Relaxed structures from a DFT study of randomly placed O atoms on N sites in TiN (Fm-3m); 2.9 per 100 lattice sites, or 6% of the N sites

They can include metastable forms, forms that only their symmetry keeps from distorting, and reference structures, such as a clean host or a free molecule. Many lattices were held, and may come from another functional. Learned potentials proposed many of the starting structures, and made any amorphous part.

A periodic cell (98 N, 6 O and 104 Ti atoms), relaxed in PBEsol with the lattice free:
208
Lattice="6.3278 -8.4334 6.3291 -10.5316 -6.3146 -0.0009 4.2158 -6.3214 -10.5409" pbc="T T T"
Ti -2.108 -10.524 -8.515
N -4.209 -14.744 -8.435
Ti -4.21 -12.628 -8.423
N -2.106 -12.633 -8.421
Ti -0.003 -12.62 -8.423
N -4.2 -10.521 -8.442
N -0.005 -10.53 -8.433
Ti 2.111 -10.531 -8.438
N -2.112 -8.43 -8.434
Ti -0.002 -8.436 -8.417
N 2.113 -8.431 -8.435
Ti 4.222 -8.436 -8.434
Ti 2.117 -6.33 -8.428
N 4.219 -6.327 -8.426
Ti 0.018 -14.746 -6.411
Ti 2.109 -4.219 -6.41
Ti -2.091 -16.831 -6.328
N 0.022 -16.844 -6.306
N -2.089 -14.755 -6.311
N 2.108 -14.762 -6.305
Ti -4.209 -14.746 -6.333
Ti -2.089 -12.727 -6.32
Ti 2.11 -12.663 -6.314
N -4.201 -12.629 -6.322
N 0.003 -12.645 -6.314
N 4.22 -12.644 -6.319
Ti 6.323 -12.642 -6.327
N -6.338 -10.533 -6.313
Ti -4.286 -10.526 -6.345
O -2.095 -10.535 -6.325
Ti 0.094 -10.542 -6.334
N 2.12 -10.533 -6.325
Ti 4.197 -10.532 -6.325
N 6.316 -10.537 -6.329
N -4.203 -8.44 -6.314
N 0.002 -8.437 -6.321
Ti 2.104 -8.409 -6.342
N 4.213 -8.43 -6.325
Ti -2.09 -8.344 -6.333
Ti 0.012 -6.321 -6.322
N 2.108 -6.311 -6.316
Ti 4.209 -6.329 -6.308
Ti 0.002 -21.048 -4.214
N 0.012 -18.971 -4.217
Ti 2.114 -19.042 -4.206
Ti -0.077 -16.945 -4.215
Ti 4.302 -16.861 -4.204
N 6.339 -16.854 -4.213
N -2.103 -16.847 -4.211
O 2.102 -16.843 -4.215
N -4.211 -14.751 -4.215
O 0.019 -14.766 -4.215
N 4.23 -14.753 -4.219
N 8.425 -14.76 -4.213
Ti -2.186 -14.735 -4.21
Ti 2.197 -14.674 -4.204
Ti 6.313 -14.737 -4.213
Ti 8.434 -12.656 -4.214
Ti -4.197 -12.634 -4.215
N -2.096 -12.636 -4.228
Ti -0.007 -12.558 -4.216
N 2.109 -12.631 -4.225
Ti 4.228 -12.642 -4.212
N 6.328 -12.645 -4.213
Ti 6.35 -10.555 -4.216
Ti -6.233 -10.526 -4.195
N -4.194 -10.527 -4.225
N -0.016 -10.527 -4.224
Ti 2.112 -10.531 -4.204
N 4.233 -10.537 -4.213
N -6.322 -8.428 -4.221
Ti -4.207 -8.413 -4.22
N -2.107 -8.434 -4.227
Ti -0.009 -8.445 -4.219
N 2.12 -8.437 -4.218
Ti 4.246 -8.432 -4.21
Ti 2.101 -6.401 -4.211
N -4.205 -6.31 -4.225
Ti -2.108 -6.325 -4.206
N 0.004 -6.32 -4.219
N 4.213 -6.317 -4.224
Ti -0.081 -4.208 -4.212
O 2.11 -4.214 -4.211
Ti -2.124 -10.533 -4.125
Ti 2.113 -12.659 -2.187
Ti 4.205 -6.312 -2.193
Ti 0.024 -18.959 -2.105
Ti -2.091 -16.843 -2.098
N 0.018 -16.847 -2.123
N 2.11 -14.755 -2.113
Ti 4.207 -14.757 -2.107
N 6.329 -14.755 -2.103
Ti -4.215 -14.745 -2.093
N -2.089 -14.749 -2.116
Ti -2.09 -12.652 -2.131
N 0.018 -12.651 -2.107
N -4.217 -12.64 -2.097
N 4.212 -12.643 -2.104
Ti 6.317 -12.644 -2.101
N 8.434 -12.647 -2.12
N -6.327 -10.538 -2.105
Ti -4.227 -10.536 -2.102
N -2.1 -10.533 -2.091
Ti 0.026 -10.546 -2.101
N 2.117 -10.543 -2.091
Ti 4.21 -10.536 -2.106
N 6.323 -10.537 -2.104
N -8.422 -8.429 -2.116
Ti -6.32 -8.44 -2.119
N -4.21 -8.424 -2.103
Ti -2.102 -8.42 -2.117
N 0.005 -8.427 -2.106
Ti 2.115 -8.417 -2.101
N 4.216 -8.42 -2.098
N -6.322 -6.318 -2.114
Ti -4.219 -6.32 -2.112
N -2.102 -6.318 -2.106
Ti 0.016 -6.305 -2.12
N 2.116 -6.314 -2.108
Ti -2.095 -4.211 -2.108
N 0.015 -4.213 -2.114
Ti 0.01 -2.122 -2.113
Ti 2.117 -16.855 -2.029
Ti 0.026 -14.743 -2.022
Ti 2.117 -4.221 -2.02
N -2.099 -16.866 0.013
Ti 0.003 -16.86 -0.001
Ti -2.103 -14.767 -0.009
Ti 2.116 -14.824 -0.009
N -4.208 -14.738 0.006
N 0.011 -14.737 0.014
N 4.223 -14.732 0.008
Ti -4.109 -12.634 0.002
N -2.101 -12.642 0.002
Ti -0.092 -12.63 -0.002
O 2.1 -12.64 0.001
Ti 4.3 -12.643 -0.001
N 6.352 -12.645 0.011
N 4.219 -10.559 0.001
Ti -6.309 -10.451 -0.014
N -4.214 -10.538 0.006
Ti -2.104 -10.513 0
N 0.011 -10.539 0.003
Ti 2.112 -10.451 0.006
Ti 6.333 -10.536 0.007
Ti 4.224 -8.513 0.004
Ti -8.433 -8.408 -0.006
N -6.316 -8.416 0.002
Ti -4.202 -8.427 0.016
N -2.099 -8.419 0.001
Ti 0.003 -8.441 0.003
N 2.115 -8.417 0.006
N -8.423 -6.322 0.001
Ti -6.303 -6.333 0.003
N -4.199 -6.325 0.001
Ti -2.094 -6.321 -0.002
N -0.007 -6.327 0.001
Ti 2.036 -6.342 -0.003
O 4.229 -6.323 0.003
N -6.324 -4.214 -0.011
Ti -4.206 -4.221 -0.01
N -2.102 -4.215 -0.001
Ti -0.002 -4.209 -0.001
N 2.115 -4.221 0.012
Ti -2.118 -2.107 0.008
N -0.01 -2.095 0
Ti -2.097 -16.773 2.117
Ti -4.222 -14.747 2.109
N -2.1 -14.743 2.109
Ti 0.024 -14.745 2.098
Ti -2.097 -12.663 2.136
N -4.219 -12.645 2.101
N 0.026 -12.643 2.11
N 4.207 -12.646 2.111
N -6.316 -10.54 2.095
Ti -4.22 -10.547 2.118
N -2.1 -10.54 2.095
Ti 0.019 -10.543 2.112
N 2.116 -10.542 2.099
Ti 4.217 -10.529 2.114
N 6.332 -10.542 2.113
Ti -6.322 -8.427 2.119
N -4.209 -8.423 2.098
Ti -2.097 -8.421 2.119
N 0.009 -8.427 2.109
Ti 2.119 -8.422 2.116
N 4.217 -8.419 2.106
N -2.101 -6.317 2.111
Ti 0.015 -6.312 2.117
N 2.119 -6.324 2.104
N 0.006 -4.213 2.109
Ti 2.118 -4.227 2.097
Ti 2.135 -12.648 2.196
Ti 4.208 -6.324 2.198
Ti -2.098 -10.529 4.132
N -4.202 -14.752 4.218
Ti -2.098 -14.748 4.22
Ti -4.198 -12.632 4.21
N -2.101 -12.633 4.236
Ti -0.005 -12.629 4.235
N 2.114 -12.646 4.231
N -0.004 -10.531 4.229
Ti 2.106 -10.537 4.201
N 4.222 -10.541 4.225
Ti -0.003 -8.437 4.211
N 2.113 -8.43 4.219
Ti 4.228 -8.442 4.213
N 4.219 -6.321 4.234

A periodic cell (98 N, 6 O and 104 Ti atoms), relaxed in PBEsol with the lattice free:
208
Lattice="-10.5263 0.0015 -6.3071 -4.2232 8.4322 8.4286 4.2228 8.4352 -8.4317" pbc="T T T"
N -6.325 8.448 -12.632
Ti -4.279 8.43 -12.64
N -8.41 4.219 -10.516
N -6.311 6.317 -10.518
Ti -4.197 6.322 -10.542
Ti -6.312 8.424 -10.522
N -4.196 8.438 -10.535
N 0.005 8.436 -10.543
N -6.308 10.54 -10.542
Ti -4.194 10.551 -10.523
Ti -2.094 8.424 -10.445
Ti -8.415 10.558 -10.45
Ti -6.31 10.532 -8.5
Ti -8.499 4.203 -8.417
O -6.307 4.225 -8.421
N -8.409 6.316 -8.413
N -4.214 6.317 -8.426
Ti -2.099 6.329 -8.431
Ti -6.313 6.417 -8.421
Ti -8.419 8.44 -8.416
Ti -4.209 8.432 -8.42
N -2.098 8.438 -8.414
Ti 0.02 8.439 -8.426
N 2.118 8.443 -8.42
N -6.31 8.455 -8.411
N -8.418 10.531 -8.398
N -4.205 10.541 -8.415
Ti -2.089 10.556 -8.444
Ti -8.414 12.578 -8.418
N -6.317 12.654 -8.426
Ti -6.32 12.755 -6.394
Ti -8.41 2.11 -6.312
N -6.311 2.106 -6.313
N -8.418 4.221 -6.317
N -4.21 4.222 -6.322
Ti -2.102 4.215 -6.323
Ti -8.414 6.329 -6.312
N -6.311 6.308 -6.323
Ti -4.209 6.326 -6.313
N -2.102 6.323 -6.317
Ti -0.002 6.329 -6.314
N 2.114 6.317 -6.321
Ti 2.123 8.347 -6.325
Ti -10.523 8.427 -6.306
N -8.415 8.445 -6.309
Ti -6.319 8.356 -6.313
N -4.216 8.443 -6.313
Ti -2.097 8.421 -6.333
N 0.022 8.442 -6.319
Ti -4.112 10.545 -6.311
N -2.1 10.543 -6.318
Ti -0.087 10.542 -6.322
O 2.106 10.544 -6.326
Ti -8.496 10.551 -6.315
O -6.303 10.563 -6.295
N -4.221 12.641 -6.31
Ti -10.516 12.657 -6.306
N -8.404 12.651 -6.313
Ti -2.099 12.664 -6.327
N -6.32 14.784 -6.318
Ti -6.313 4.221 -6.239
Ti -8.411 14.753 -6.23
Ti -10.451 2.119 -4.191
N -8.405 2.097 -4.201
N -4.221 2.095 -4.207
Ti -6.322 2.191 -4.214
N -10.536 4.214 -4.195
Ti -8.43 4.21 -4.211
N -6.317 4.24 -4.194
Ti -4.206 4.203 -4.213
N -2.101 4.222 -4.217
Ti 0.01 4.219 -4.22
Ti -10.529 6.321 -4.2
N -8.427 6.326 -4.207
Ti -6.313 6.339 -4.205
N -4.203 6.324 -4.208
Ti -2.098 6.327 -4.206
N 0.001 6.326 -4.214
Ti 2.104 6.325 -4.205
N -10.527 8.428 -4.198
Ti -8.417 8.447 -4.205
N -6.315 8.422 -4.209
Ti -4.211 8.446 -4.208
N -2.102 8.428 -4.218
Ti 0.011 8.431 -4.215
N 2.111 8.446 -4.227
Ti -10.526 10.528 -4.19
Ti -2.108 10.531 -4.191
N 0.007 10.541 -4.225
N -8.41 10.555 -4.215
N -4.222 10.556 -4.218
O -6.314 12.625 -4.225
N -2.09 12.649 -4.213
N -10.539 12.651 -4.213
Ti -8.491 12.652 -4.205
Ti -4.131 12.66 -4.215
Ti 0.004 12.654 -4.216
N 2.103 12.652 -4.218
Ti -6.311 14.743 -4.217
Ti -10.521 14.771 -4.204
N -8.412 14.759 -4.195
N -4.216 14.761 -4.21
Ti -6.313 10.447 -4.126
Ti -10.529 12.648 -2.168
N -6.321 2.093 -2.11
Ti -4.226 2.109 -2.103
N -2.105 2.111 -2.11
Ti 0.013 2.099 -2.107
Ti -10.546 4.222 -2.085
N -8.426 4.22 -2.096
Ti -6.31 4.204 -2.108
N -4.202 4.22 -2.103
Ti -2.097 4.228 -2.103
N -0.01 4.216 -2.108
N -10.533 6.333 -2.088
Ti -8.427 6.321 -2.11
N -6.321 6.324 -2.098
Ti -4.214 6.326 -2.106
N -2.103 6.329 -2.098
Ti 0.008 6.332 -2.116
Ti -10.54 8.447 -2.091
N -8.422 8.43 -2.096
Ti -6.309 8.438 -2.098
N -4.209 8.429 -2.1
Ti -2.111 8.432 -2.107
N -0.001 8.437 -2.107
Ti -12.631 10.545 -2.099
Ti -8.431 10.544 -2.105
Ti -4.21 10.537 -2.112
N -2.103 10.539 -2.099
Ti 0 10.548 -2.122
N -10.531 10.552 -2.084
N -6.319 10.552 -2.098
N -8.425 12.648 -2.098
N -4.218 12.648 -2.112
Ti -2.105 12.643 -2.102
N 0.01 12.662 -2.105
N -6.31 14.763 -2.114
Ti -4.201 14.76 -2.11
N -2.113 14.756 -2.107
Ti -0.08 14.759 -2.111
Ti -6.322 12.67 -2.034
Ti -2.113 2.106 -0.08
N -4.208 2.108 0.011
N -0.006 2.11 0.011
Ti -8.433 4.211 0.018
N -6.321 4.221 0
Ti -4.204 4.212 0.008
N -2.106 4.207 0.01
Ti -0.004 4.219 0.006
O -12.647 6.331 0.012
Ti -10.451 6.327 0.018
N -8.414 6.33 0.006
Ti -6.329 6.324 0.005
N -4.222 6.327 0.002
Ti -2.112 6.32 0.013
N 0.001 6.326 -0.004
N -10.541 8.415 -0.004
N -6.319 8.429 0.004
Ti -4.209 8.439 0.005
N -2.106 8.433 0.001
Ti -12.644 8.529 0.019
Ti -8.426 8.451 0.015
Ti -10.536 10.471 0.017
Ti -6.32 10.528 -0.012
N -4.206 10.54 0.003
Ti -2.095 10.542 0.001
N -0.01 10.539 -0.004
N -12.633 10.566 0.01
N -8.436 10.554 0.007
Ti -8.35 12.648 0.007
N -6.311 12.648 0.016
Ti -4.226 12.645 -0.002
N -2.112 12.652 0.001
N -4.214 14.757 0.003
Ti -2.108 14.764 -0.002
N 0.005 14.761 -0.011
Ti -10.54 8.417 2.043
N -4.207 4.207 2.11
Ti -2.108 4.292 2.111
Ti -8.442 6.316 2.126
N -6.323 6.33 2.111
Ti -4.211 6.321 2.113
N -2.106 6.339 2.095
N -12.642 8.425 2.118
N -8.43 8.433 2.122
Ti -6.32 8.437 2.103
N -4.219 8.434 2.109
Ti -2.115 8.426 2.111
Ti -8.438 10.55 2.118
N -6.324 10.541 2.112
Ti -4.218 10.542 2.112
N -2.109 10.543 2.104
N -4.215 12.651 2.108
Ti -2.107 12.665 2.113
Ti -2.105 6.312 4.138
Ti -6.332 6.326 4.213
N -4.214 6.326 4.225
O -10.538 8.428 4.227
Ti -8.349 8.427 4.215
N -6.312 8.436 4.219
Ti -4.227 8.432 4.213
N -2.122 8.424 4.224
Ti -6.331 10.549 4.235
N -4.217 10.543 4.215
Ti -6.33 8.433 6.339
N -4.218 8.422 6.32
Ti -4.224 8.433 8.419

A periodic cell (98 N, 6 O and 104 Ti atoms), relaxed in PBEsol with the lattice free:
208
Lattice="-0.0009 -8.4246 8.4236 -4.2233 8.4347 8.4342 -12.6267 -2.0985 -2.0969" pbc="T T T"
N -12.624 -2.098 0.007
Ti -10.515 -2.099 0.01
N -8.423 -2.101 0.003
Ti -6.329 -2.093 0.007
Ti -12.627 0 0.003
N -10.526 0.005 0.007
Ti -8.428 0.01 0.01
N -6.32 -0.003 0.005
Ti -4.212 0.003 0.009
N -2.101 0 0.007
Ti -4.212 -2.096 2.028
N -12.614 -4.214 2.123
Ti -10.544 -4.209 2.117
N -8.425 -4.206 2.111
Ti -6.308 -4.207 2.128
Ti -12.643 -2.097 2.111
N -10.523 -2.099 2.114
Ti -8.407 -2.103 2.101
N -6.303 -2.096 2.124
N -2.117 -2.108 2.109
Ti -0.006 -2.098 2.108
N -12.619 0.014 2.116
Ti -10.551 0.009 2.119
N -8.433 0.006 2.112
Ti -6.309 0.019 2.122
N -4.21 0.002 2.116
Ti -2.113 0.003 2.105
N -10.53 2.114 2.117
N -6.311 2.11 2.115
N -2.114 2.107 2.119
O -12.63 -6.309 4.219
Ti -10.437 -6.317 4.22
N -8.41 -6.312 4.219
Ti -6.335 -6.313 4.22
Ti -4.201 -4.3 4.21
N -10.537 -4.214 4.22
Ti -8.432 -4.205 4.223
N -6.309 -4.194 4.209
N -2.097 -4.19 4.221
Ti -12.631 -4.116 4.228
N -12.621 -2.088 4.226
Ti -10.498 -2.096 4.219
N -8.435 -2.1 4.22
Ti -6.412 -2.083 4.229
O -4.214 -2.103 4.216
Ti -2.013 -2.11 4.218
Ti -12.646 -0.004 4.232
N -10.525 0.012 4.224
Ti -8.409 0 4.213
N -6.307 0.014 4.225
Ti -4.215 0.002 4.211
N -2.124 -0.001 4.21
Ti -14.74 2.112 4.221
N -12.628 2.114 4.221
Ti -10.519 2.118 4.231
N -8.442 2.116 4.224
Ti -6.409 2.115 4.22
O -4.206 2.112 4.218
Ti -2.013 2.101 4.224
N -14.737 4.226 4.232
Ti -12.641 4.226 4.23
N -10.536 4.221 4.227
N -6.315 4.195 4.233
N -2.116 4.202 4.219
Ti -6.295 -4.21 6.239
N -12.627 -8.411 6.319
Ti -10.529 -8.41 6.319
N -8.418 -8.42 6.327
N -10.541 -6.31 6.317
Ti -8.434 -6.305 6.338
N -6.32 -6.31 6.33
Ti -4.203 -6.319 6.338
N -2.092 -6.313 6.314
N -12.632 -4.205 6.323
Ti -10.524 -4.211 6.318
N -8.405 -4.205 6.337
N -4.232 -4.197 6.322
Ti -2.204 -4.213 6.31
N -14.733 -2.09 6.33
Ti -12.636 -2.102 6.335
N -10.534 -2.096 6.328
Ti -8.428 -2.101 6.34
N -6.314 -2.104 6.313
N -2.104 -2.111 6.311
Ti -14.721 0.021 6.323
N -12.632 0.012 6.336
Ti -10.54 0.015 6.327
N -8.433 0.012 6.328
Ti -6.315 0.004 6.333
N -4.215 0.009 6.316
Ti -2.123 0.007 6.311
N -14.745 2.12 6.331
Ti -12.639 2.128 6.335
N -10.531 2.117 6.332
Ti -8.423 2.121 6.338
N -6.313 2.113 6.319
N -2.127 2.11 6.314
Ti -14.736 4.219 6.33
N -12.64 4.228 6.333
Ti -10.542 4.22 6.329
N -8.432 4.222 6.334
Ti -6.317 4.221 6.305
N -4.215 4.215 6.328
Ti -16.838 6.337 6.337
N -14.742 6.333 6.336
Ti -12.645 6.33 6.335
N -10.54 6.332 6.332
Ti -8.433 6.324 6.336
Ti -12.637 -6.308 6.411
Ti -4.208 -2.091 6.41
Ti -4.216 2.105 6.403
Ti -6.333 -6.393 8.427
N -12.631 -6.312 8.441
Ti -10.506 -6.316 8.428
N -8.413 -6.303 8.432
N -4.223 -6.305 8.421
Ti -2.096 -6.311 8.417
N -14.719 -4.198 8.437
Ti -12.627 -4.196 8.432
N -10.547 -4.203 8.435
Ti -8.516 -4.199 8.434
O -6.32 -4.193 8.449
Ti -4.129 -4.2 8.436
N -2.086 -4.208 8.42
Ti -14.753 -2.085 8.44
N -12.634 -2.089 8.434
Ti -10.516 -2.09 8.432
N -8.409 -2.104 8.445
Ti -2.11 -2.102 8.414
Ti -6.331 -2.018 8.355
N -14.737 0.016 8.438
Ti -12.64 0.015 8.44
N -10.538 0.015 8.434
Ti -8.437 0.002 8.445
N -6.323 0.022 8.423
Ti -4.206 -0.004 8.431
Ti -14.729 2.119 8.444
N -12.635 2.118 8.437
Ti -10.543 2.121 8.431
N -8.439 2.117 8.436
Ti -6.334 2.107 8.43
N -4.213 2.113 8.438
N -14.744 4.228 8.438
Ti -12.636 4.223 8.438
N -10.533 4.229 8.444
Ti -8.432 4.224 8.443
N -6.328 4.217 8.43
Ti -4.222 4.23 8.448
N -8.435 6.33 8.428
Ti -6.319 6.321 8.424
N -4.215 6.33 8.434
N -4.233 -2.108 8.45
Ti -12.637 -6.296 10.527
Ti -8.423 -6.305 10.529
Ti -4.216 -6.315 10.45
N -12.637 -4.2 10.545
Ti -10.52 -4.204 10.549
N -8.405 -4.195 10.53
N -4.236 -4.208 10.535
Ti -2.133 -4.217 10.544
N -14.724 -2.091 10.545
Ti -12.637 -2.092 10.544
N -10.552 -2.095 10.542
Ti -8.514 -2.1 10.542
O -6.326 -2.098 10.538
Ti -4.132 -2.101 10.521
N -12.641 0.015 10.541
Ti -10.519 0.014 10.54
N -8.41 0.001 10.546
N -4.239 -0.002 10.542
Ti -6.327 0.086 10.462
Ti -12.645 2.121 10.536
N -10.537 2.12 10.542
Ti -8.432 2.114 10.537
N -6.326 2.117 10.546
Ti -4.215 2.107 10.533
N -8.435 4.233 10.546
Ti -6.342 4.213 10.55
N -4.221 4.224 10.53
Ti -6.314 -4.284 10.629
Ti -14.747 -4.211 10.556
Ti -14.758 0.03 10.555
N -14.752 2.125 10.556
Ti -8.431 -4.186 12.639
Ti -4.211 -4.117 12.639
N -8.414 -2.079 12.644
N -4.236 -2.083 12.626
N -10.548 0.009 12.649
Ti -8.51 0.025 12.637
O -6.324 -0.003 12.634
Ti -4.132 -0.007 12.642
N -4.229 2.103 12.644
Ti -4.22 4.21 12.564
Ti -6.33 -2.18 12.719
Ti -14.749 -2.082 12.653
N -12.635 -2.095 12.654
Ti -10.522 -2.105 12.65
N -14.746 0.025 12.654
Ti -12.635 0.007 12.65
N -8.434 2.102 12.651
Ti -6.315 2.2 12.66
Ti -4.214 -2.083 14.743
N -8.427 0.008 14.749
N -4.236 0 14.745
Ti -4.22 2.032 14.744
N -6.324 -2.089 14.755
Ti -10.53 0.018 14.752
Ti -6.337 0.021 14.83
